Relaxed surfaces of SiCAlN (Pmn21)

Miller indices refer to the conventional cell with roughly a = 3.1 Å, b = 5.3 Å, c = 5.0 Å. A slab's termination, or an adsorbate's site, needn't be the most stable one. Unless it was free, the lattice is the bulk crystal's, which may come from another functional.

A (110) slab with H added as an adsorbate (16 Al, 16 C, 1 H, 16 N and 16 Si atoms, net moment 1 μB), relaxed in r2SCAN with the first 32 atoms held:
65
Lattice="5.0369 6.1738 0 -5.0369 6.1738 0 0 0 22.895" pbc="T T F"
C 0.712 2.659 5.79
N -4.431 5.838 5.832
N 0.606 5.838 5.832
C 0.712 8.833 5.79
Al -2.657 5.81 5.956
Al 2.38 5.81 5.956
Si -2.631 8.865 6.035
Si 2.405 8.865 6.035
Al 0 4.264 6.542
Al 0 10.438 6.542
Si 0.082 1.146 6.572
N -1.924 4.212 6.568
N 3.113 4.212 6.568
Si 0.082 7.319 6.572
C -1.786 7.382 6.654
C 3.251 7.382 6.654
C 0.678 1.103 8.398
Al -2.57 4.248 8.446
Al 2.467 4.248 8.446
N 0.55 4.297 8.446
Si -2.502 7.327 8.446
C 0.678 7.277 8.398
Si 2.534 7.327 8.446
N 0.55 10.471 8.446
N -1.96 2.655 9.27
Al -0.026 2.704 9.288
C -1.837 5.843 9.333
Si 0.034 5.791 9.298
C 3.2 5.843 9.333
N -1.96 8.829 9.27
Al -0.026 8.878 9.288
Si 0.034 11.965 9.298
N 0.553 2.749 11.124
C -4.359 5.732 11.063
C 0.679 5.733 11.061
Si -2.488 5.79 11.096
Si 2.55 5.779 11.096
Al -2.551 8.871 11.097
N 0.561 8.924 11.117
Al 2.489 8.873 11.106
Al -0.059 1.153 11.944
Si 0.008 4.253 11.947
N 3.064 7.274 11.946
C -1.848 4.305 11.998
C 3.199 4.283 12
N -1.964 7.293 11.95
Al -0.039 7.342 11.96
Si 0.026 10.413 11.968
C 0.723 4.195 13.744
C 0.702 10.356 13.741
N 0.592 1.198 13.825
Si -2.469 4.268 13.821
Si 2.589 4.272 13.789
Al -2.522 7.311 13.816
Al 2.485 7.31 13.846
N 0.562 7.369 13.801
Si -0.138 2.713 14.345
Al -0.152 5.778 14.422
Al -0.146 11.941 14.423
C -1.829 2.745 14.583
N -1.93 5.749 14.563
N 3.112 5.739 14.555
C -1.825 8.934 14.664
Si 0.029 8.877 14.655
H -2.206 8.956 15.694

A (110) slab (16 Al, 16 C, 16 N and 16 Si atoms), relaxed in HSE06+D4 with the first 32 atoms held:
64
Lattice="5.0369 6.1738 0 -5.0369 6.1738 0 0 0 22.895" pbc="T T F"
C 0.712 2.659 5.79
N -4.431 5.838 5.832
N 0.606 5.838 5.832
C 0.712 8.833 5.79
Al -2.657 5.81 5.956
Al 2.38 5.81 5.956
Si -2.631 8.865 6.035
Si 2.405 8.865 6.035
Al 0 4.264 6.542
Al 0 10.438 6.542
Si 0.082 1.146 6.572
N -1.924 4.212 6.568
N 3.113 4.212 6.568
Si 0.082 7.319 6.572
C -1.786 7.382 6.654
C 3.251 7.382 6.654
C 0.678 1.103 8.398
Al -2.57 4.248 8.446
Al 2.467 4.248 8.446
N 0.55 4.297 8.446
Si -2.502 7.327 8.446
C 0.678 7.277 8.398
Si 2.534 7.327 8.446
N 0.55 10.471 8.446
N -1.96 2.655 9.27
Al -0.026 2.704 9.288
C -1.837 5.843 9.333
Si 0.034 5.791 9.298
C 3.2 5.843 9.333
N -1.96 8.829 9.27
Al -0.026 8.878 9.288
Si 0.034 11.965 9.298
C -4.354 5.731 11.049
C 0.683 5.731 11.049
N 0.558 2.746 11.11
Si -2.485 5.785 11.08
Si 2.552 5.785 11.08
Al -2.548 8.871 11.09
N 0.558 8.92 11.11
Al 2.489 8.871 11.09
Al -0.056 1.154 11.918
Si 0.016 4.247 11.922
N -1.97 7.278 11.919
Al -0.056 7.328 11.918
N 3.067 7.278 11.919
Si 0.016 10.42 11.922
C -1.839 4.3 11.965
C 3.197 4.3 11.965
C 0.733 4.191 13.705
C 0.733 10.365 13.705
N 0.594 1.191 13.787
Si -2.436 4.255 13.779
Si 2.601 4.255 13.779
Al -2.52 7.311 13.807
Al 2.517 7.311 13.807
N 0.594 7.365 13.787
Si -0.117 2.708 14.3
Si -0.117 8.882 14.3
Al -0.145 5.767 14.379
Al -0.145 11.941 14.379
N -1.915 5.737 14.514
N 3.122 5.737 14.514
C -1.805 2.741 14.556
C -1.805 8.915 14.556

A (110) slab with H added as an adsorbate (16 Al, 16 C, 1 H, 16 N and 16 Si atoms, net moment 1 μB), relaxed in HSE06+D4 with the first 32 atoms held:
65
Lattice="5.0369 6.1738 0 -5.0369 6.1738 0 0 0 22.895" pbc="T T F"
C 0.712 2.659 5.79
N -4.431 5.838 5.832
N 0.606 5.838 5.832
C 0.712 8.833 5.79
Al -2.657 5.81 5.956
Al 2.38 5.81 5.956
Si -2.631 8.865 6.035
Si 2.405 8.865 6.035
Al 0 4.264 6.542
Al 0 10.438 6.542
Si 0.082 1.146 6.572
N -1.924 4.212 6.568
N 3.113 4.212 6.568
Si 0.082 7.319 6.572
C -1.786 7.382 6.654
C 3.251 7.382 6.654
C 0.678 1.103 8.398
Al -2.57 4.248 8.446
Al 2.467 4.248 8.446
N 0.55 4.297 8.446
Si -2.502 7.327 8.446
C 0.678 7.277 8.398
Si 2.534 7.327 8.446
N 0.55 10.471 8.446
N -1.96 2.655 9.27
Al -0.026 2.704 9.288
C -1.837 5.843 9.333
Si 0.034 5.791 9.298
C 3.2 5.843 9.333
N -1.96 8.829 9.27
Al -0.026 8.878 9.288
Si 0.034 11.965 9.298
C 0.68 5.732 11.049
N 0.552 2.748 11.11
C -4.358 5.73 11.051
Si -2.489 5.791 11.079
Si 2.548 5.779 11.08
Al -2.557 8.871 11.078
N 0.562 8.924 11.101
Al 2.485 8.872 11.089
Al -0.066 1.153 11.912
Si 0.008 4.251 11.92
N -1.967 7.294 11.919
Al -0.045 7.344 11.929
N 3.06 7.273 11.915
Si 0.027 10.41 11.94
C -1.846 4.306 11.966
C 3.202 4.281 11.968
C 0.723 4.192 13.708
Si 2.589 4.271 13.746
C 0.703 10.356 13.701
N 0.587 1.2 13.782
Si -2.468 4.267 13.776
Al -2.528 7.31 13.77
Al 2.481 7.309 13.799
N 0.561 7.368 13.758
Si -0.146 2.711 14.285
Al -0.16 5.777 14.36
Al -0.154 11.942 14.359
C -1.829 2.744 14.535
N 3.108 5.738 14.504
N -1.933 5.75 14.512
C -1.827 8.933 14.613
Si 0.028 8.874 14.602
H -2.194 8.953 15.648
